Relaxed structures: Fm-3m LiF(100) on Pnma AlO2H(100)

3 cells of LiF(100) on 2 of AlO2H(100), with [011] along [010]; the film is strained by +3.6% and +1.1% in the plane and −1.3% along its normal. The learned potential PET-MAD placed the film on the substrate, for up to three pairs of terminations. DFT then relaxed up to 6 Å on each side of the interface, with the rest of the substrate held and the rest of the film rigid, and the same atoms of each slab alone.

The interface (16 Al, 27 F, 16 H, 27 Li and 32 O atoms), relaxed in r2SCAN+rVV10:
118
Lattice="2.834 0 0 0 8.719 0 0 0 50.4" pbc="T T F"
O 0.71 0.562 7.343
H 0.71 1.529 7.31
O 0.71 4.921 7.343
H 0.71 5.888 7.31
Al 2.126 4.172 8.348
Al 2.126 8.532 8.348
O 0.709 3.039 8.758
O 0.709 7.399 8.758
O 2.126 0.897 9.79
O 2.126 5.257 9.79
Al 0.709 1.977 10.259
Al 0.709 6.336 10.259
H 2.124 3.987 10.794
H 2.124 8.346 10.794
O 2.126 3.042 11.114
O 2.126 7.401 11.114
O 0.709 1.313 12.133
O 0.709 5.672 12.133
H 0.709 0.367 12.474
H 0.709 4.727 12.474
Al 2.126 2.384 12.969
Al 2.126 6.743 12.969
O 0.709 3.457 13.483
O 0.709 7.817 13.483
O 2.126 1.278 14.46
O 2.126 5.637 14.46
Al 0.709 0.204 14.974
Al 0.709 4.564 14.974
H 2.126 2.547 15.469
H 2.126 6.907 15.469
O 2.126 3.492 15.811
O 2.126 7.852 15.811
O 0.709 0.867 16.821
O 0.709 5.227 16.821
H 0.709 1.812 17.163
H 0.709 6.172 17.163
Al 2.126 4.155 17.658
Al 2.126 8.515 17.658
O 0.709 3.082 18.172
O 0.709 7.441 18.172
O 2.126 0.902 19.149
O 2.126 5.262 19.149
Al 0.709 1.976 19.663
Al 0.709 6.335 19.663
H 2.126 3.992 20.158
H 2.126 8.351 20.158
O 2.126 3.047 20.499
O 2.126 7.406 20.499
O 0.709 1.32 21.537
O 0.709 5.668 21.497
H 0.709 0.369 21.849
H 0.709 4.723 21.805
Al 2.126 6.753 22.329
Al 2.126 2.361 22.419
O 0.709 7.816 22.82
O 0.709 3.447 22.887
O 2.126 5.689 23.816
O 2.125 1.268 23.914
Al 0.708 0.137 24.315
Al 0.709 4.585 24.286
H 2.125 7.018 24.967
O 2.125 7.967 25.224
O 2.126 3.941 25.328
H 2.126 3.048 25.685
F 0.708 5.999 27.256
Li 2.125 7.555 27.276
F 0.708 0.285 27.435
F 0.708 2.992 27.445
Li 2.125 4.594 27.367
Li 2.125 1.614 27.612
F 2.125 4.576 29.323
Li 0.708 6.036 29.288
F 2.125 7.462 29.317
Li 0.708 0.172 29.389
F 2.125 1.647 29.45
Li 0.708 3.124 29.382
F 0.708 0.183 31.334
Li 2.125 1.657 31.346
F 0.708 3.13 31.33
Li 2.125 4.581 31.312
F 0.708 6.02 31.303
Li 2.125 7.456 31.317
Li 0.708 0.206 33.284
F 2.125 1.659 33.284
Li 0.708 3.113 33.284
F 2.125 4.566 33.284
Li 0.708 6.019 33.284
F 2.125 7.472 33.284
F 0.708 0.206 35.243
Li 2.125 1.659 35.243
F 0.708 3.113 35.243
Li 2.125 4.566 35.243
F 0.708 6.019 35.243
Li 2.125 7.472 35.243
Li 0.708 0.206 37.201
F 2.125 1.659 37.201
Li 0.708 3.113 37.201
F 2.125 4.566 37.201
Li 0.708 6.019 37.201
F 2.125 7.472 37.201
F 0.708 0.206 39.159
Li 2.125 1.659 39.159
F 0.708 3.113 39.159
Li 2.125 4.566 39.159
F 0.708 6.019 39.159
Li 2.125 7.472 39.159
Li 0.714 0.209 41.133
F 2.127 1.658 41.12
Li 0.714 3.115 41.133
F 2.127 4.565 41.12
Li 0.714 6.022 41.133
F 2.127 7.471 41.12
Li 2.126 1.658 43.042
Li 2.126 4.564 43.042
Li 2.126 7.471 43.042
F 0.713 0.206 43.122
F 0.713 3.112 43.122
F 0.713 6.018 43.122

The strained slab of Fm-3m LiF(100) alone (27 F and 27 Li atoms), relaxed in r2SCAN+rVV10:
54
Lattice="2.834 0 0 0 8.719 0 0 0 28.8" pbc="T T F"
F 0.712 0.218 6.536
F 0.709 3.124 6.536
F 0.712 6.03 6.535
Li 2.116 1.668 6.595
Li 2.125 4.574 6.595
Li 2.126 7.479 6.595
Li 0.707 0.216 8.508
F 2.126 1.67 8.522
Li 0.703 3.122 8.51
F 2.127 4.577 8.522
Li 0.707 6.028 8.511
F 2.129 7.483 8.522
F 0.709 0.217 10.481
Li 2.123 1.668 10.482
F 0.709 3.124 10.481
Li 2.122 4.574 10.482
F 0.71 6.03 10.481
Li 2.123 7.482 10.482
Li 0.707 0.217 12.443
F 2.124 1.67 12.443
Li 0.707 3.123 12.443
F 2.124 4.577 12.443
Li 0.707 6.03 12.443
F 2.124 7.483 12.443
F 0.707 0.217 14.402
Li 2.124 1.67 14.402
F 0.707 3.123 14.402
Li 2.124 4.577 14.402
F 0.707 6.03 14.402
Li 2.124 7.483 14.402
Li 0.707 0.217 16.36
F 2.124 1.67 16.36
Li 0.707 3.123 16.36
F 2.124 4.577 16.36
Li 0.707 6.03 16.36
F 2.124 7.483 16.36
F 0.707 0.217 18.318
Li 2.124 1.67 18.318
F 0.707 3.123 18.318
Li 2.124 4.577 18.318
F 0.707 6.03 18.318
Li 2.124 7.483 18.318
Li 0.713 0.22 20.292
F 2.127 1.669 20.279
Li 0.713 3.126 20.292
F 2.127 4.575 20.279
Li 0.713 6.033 20.292
F 2.127 7.482 20.279
Li 2.126 1.669 22.201
Li 2.126 4.575 22.201
Li 2.126 7.481 22.201
F 0.712 0.216 22.28
F 0.712 3.123 22.28
F 0.712 6.029 22.28
